Relaxed structures: P63/mmc Zn(0001) on Fm-3m Na2Se(111)

3 cells of Zn(0001) on 1 of Na2Se(111), with [01-10] along [10-1]; the film is strained by +4.6% and +4.6% in the plane and −9.8% along its normal. The learned potential PET-MAD placed the film on the substrate, for up to three pairs of terminations. DFT then relaxed up to 6 Å on each side of the interface, with the rest of the substrate held and the rest of the film rigid, and the same atoms of each slab alone.

The interface (10 Na, 5 Se and 15 Zn atoms), relaxed in r2SCAN+rVV10:
30
Lattice="4.7628 0 0 -2.3814 4.1247 0 0 0 43.2" pbc="T T F"
Na 2.386 1.377 7.234
Se 0.006 2.751 8.106
Na 0.01 0.006 9.128
Na -0.005 2.747 11.054
Se 0 0 12.029
Na 2.381 1.375 13.001
Na 0 0 14.946
Se 2.381 1.375 15.918
Na 0 2.75 16.89
Na 2.381 1.375 18.835
Se 0 2.75 19.807
Na 2.381 4.122 20.743
Na -0.028 2.742 22.709
Se 2.353 4.119 23.677
Na 2.352 1.369 24.55
Zn 2.348 4.116 26.628
Zn -0.036 2.744 27.146
Zn 2.346 1.368 27.356
Zn 0.725 1.352 29.407
Zn 3.157 2.77 29.407
Zn 0.791 4.083 29.403
Zn 2.349 1.359 31.574
Zn -0.032 2.734 31.574
Zn 2.349 4.109 31.574
Zn 0.763 1.359 33.731
Zn 3.144 2.734 33.731
Zn 0.763 4.109 33.731
Zn 2.349 1.365 35.966
Zn -0.033 2.74 35.966
Zn 2.349 4.115 35.966

The slab of Fm-3m Na2Se(111) alone (10 Na and 5 Se atoms), relaxed in r2SCAN+rVV10:
15
Lattice="4.7628 0 0 -2.3814 4.1247 0 0 0 30.72" pbc="T T F"
Na 2.386 1.377 6.692
Se 0.006 2.751 7.564
Na 0.01 0.006 8.586
Na -0.005 2.747 10.512
Se 0 0 11.487
Na 2.381 1.375 12.46
Na 0 0 14.404
Se 2.381 1.375 15.376
Na 0 2.75 16.348
Na 2.381 1.375 18.293
Se 0 2.75 19.265
Na -2.381 4.124 20.238
Na -0.018 2.75 22.159
Se 4.753 0.007 23.18
Na 2.371 1.38 24.028

The strained slab of P63/mmc Zn(0001) alone (15 Zn atoms), relaxed in r2SCAN+rVV10:
15
Lattice="4.7628 0 0 -2.3814 4.1247 0 0 0 22.4" pbc="T T F"
Zn 2.349 1.366 6.806
Zn -0.033 2.74 6.802
Zn 2.349 4.115 6.809
Zn 0.762 1.36 9.049
Zn 3.143 2.736 9.049
Zn 0.763 4.11 9.049
Zn 2.349 1.359 11.207
Zn -0.032 2.734 11.207
Zn 2.349 4.109 11.207
Zn 0.763 1.359 13.364
Zn 3.144 2.734 13.364
Zn 0.763 4.109 13.364
Zn 2.349 1.365 15.598
Zn -0.033 2.74 15.598
Zn 2.349 4.115 15.598
